Relaxed point defects in Nb12Al3C8 (P63/mcm)

Each is one defect in a periodic cell, named by the atoms that it adds and removes. Nearby atoms may have rearranged, and its site needn't be the most stable one. Unless it was free, the lattice is the bulk crystal's, which may come from another functional.

One Al vacancy (Al17C48Nb72), relaxed in r2SCAN:
137
Lattice="-8.1473 -4.7039 0 8.1473 -4.7039 0 0 0 24.1995" pbc="T T T"
C -0.002 -6.272 0.009
C 5.429 -6.269 0.011
C -5.432 -3.136 0.01
C -0.002 -3.136 0.009
C 5.429 -3.139 0.011
C 2.716 -1.568 0.01
Nb -0.947 -7.764 1.336
Nb -3.664 -6.344 1.336
Nb 1.767 -6.347 1.336
Nb -6.25 -4.704 1.34
Nb -0.818 -4.704 1.337
Nb 4.612 -4.704 1.344
Nb -3.664 -3.063 1.336
Nb 1.767 -3.06 1.336
Nb -0.947 -1.643 1.336
C 0.911 -7.823 2.619
C -1.802 -6.286 2.619
C 3.619 -6.305 2.632
C -4.537 -4.704 2.619
C 0.892 -4.704 2.618
C 6.341 -4.704 2.631
C -1.802 -3.122 2.619
C 3.619 -3.102 2.632
C 0.911 -1.585 2.619
Nb -2.718 -4.704 3.777
Nb 2.718 -4.704 3.774
Nb 0 0 3.769
Nb -2.713 -7.839 3.862
Nb -5.43 -6.27 3.857
Nb 0.002 -6.273 3.861
Nb -5.43 -3.137 3.857
Nb 0.002 -3.135 3.861
Nb -2.713 -1.569 3.862
Al -0.82 -7.924 6.05
Al 1.861 -6.269 6.05
Al -3.648 -6.225 6.05
Al -0.964 -4.704 6.05
Al 4.481 -4.704 6.05
Al -3.648 -3.182 6.05
Al 1.861 -3.139 6.05
Al -0.82 -1.484 6.05
Nb -2.713 -7.839 8.238
Nb -5.43 -6.27 8.243
Nb 0.002 -6.273 8.239
Nb -5.43 -3.137 8.243
Nb 0.002 -3.135 8.239
Nb -2.713 -1.569 8.238
Nb -2.718 -4.704 8.322
Nb 2.718 -4.704 8.326
Nb 0 0 8.331
C 0.911 -7.823 9.481
C -1.802 -6.286 9.481
C 3.619 -6.305 9.468
C -4.537 -4.704 9.481
C 0.892 -4.704 9.482
C 6.341 -4.704 9.469
C -1.802 -3.122 9.481
C 3.619 -3.102 9.468
C 0.911 -1.585 9.481
Nb -0.947 -7.764 10.764
Nb -3.664 -6.344 10.763
Nb 1.767 -6.347 10.764
Nb -6.25 -4.704 10.759
Nb -0.818 -4.704 10.762
Nb 4.612 -4.704 10.755
Nb -3.664 -3.063 10.763
Nb 1.767 -3.06 10.764
Nb -0.947 -1.643 10.764
C -0.002 -6.272 12.091
C 5.429 -6.269 12.088
C -5.432 -3.136 12.089
C -0.002 -3.136 12.091
C 5.429 -3.139 12.088
C 2.716 -1.568 12.089
Nb 0.949 -7.763 13.417
Nb -1.767 -6.349 13.416
Nb 3.664 -6.348 13.418
Nb -4.616 -4.704 13.419
Nb 0.815 -4.704 13.417
Nb 6.246 -4.704 13.418
Nb -1.767 -3.059 13.416
Nb 3.664 -3.06 13.418
Nb 0.949 -1.645 13.417
C -0.915 -7.826 14.698
C -3.63 -6.286 14.698
C 1.801 -6.286 14.698
C -6.322 -4.704 14.698
C -0.89 -4.704 14.698
C 4.542 -4.704 14.698
C -3.63 -3.122 14.698
C 1.801 -3.122 14.698
C -0.915 -1.581 14.698
Nb 2.714 -7.839 15.948
Nb -0.001 -6.272 15.947
Nb -2.717 -4.704 15.859
Nb 2.715 -4.704 15.86
Nb -0.001 -3.136 15.947
Nb 5.43 -3.136 15.948
Nb -2.717 -1.568 15.948
Nb 2.714 -1.568 15.948
Nb -0.001 0 15.86
Al 0.878 -7.884 18.15
Al -1.838 -6.226 18.15
Al 3.594 -6.227 18.15
Al -4.475 -4.704 18.15
Al 0.956 -4.704 18.15
Al 6.387 -4.704 18.15
Al -1.838 -3.182 18.15
Al 3.594 -3.181 18.15
Al 0.878 -1.523 18.15
Nb 2.714 -7.839 20.351
Nb -0.001 -6.272 20.352
Nb -2.717 -4.704 20.44
Nb 2.715 -4.704 20.439
Nb -0.001 -3.136 20.352
Nb 5.43 -3.136 20.352
Nb -2.717 -1.568 20.352
Nb 2.714 -1.568 20.351
Nb -0.001 0 20.439
C -0.915 -7.826 21.601
C -3.63 -6.286 21.601
C 1.801 -6.286 21.601
C -6.322 -4.704 21.601
C -0.89 -4.704 21.601
C 4.542 -4.704 21.601
C -3.63 -3.122 21.601
C 1.801 -3.122 21.601
C -0.915 -1.581 21.601
Nb 0.949 -7.763 22.882
Nb -1.767 -6.349 22.883
Nb 3.664 -6.348 22.882
Nb -4.616 -4.704 22.881
Nb 0.815 -4.704 22.882
Nb 6.246 -4.704 22.882
Nb -1.767 -3.059 22.883
Nb 3.664 -3.06 22.882
Nb 0.949 -1.645 22.882
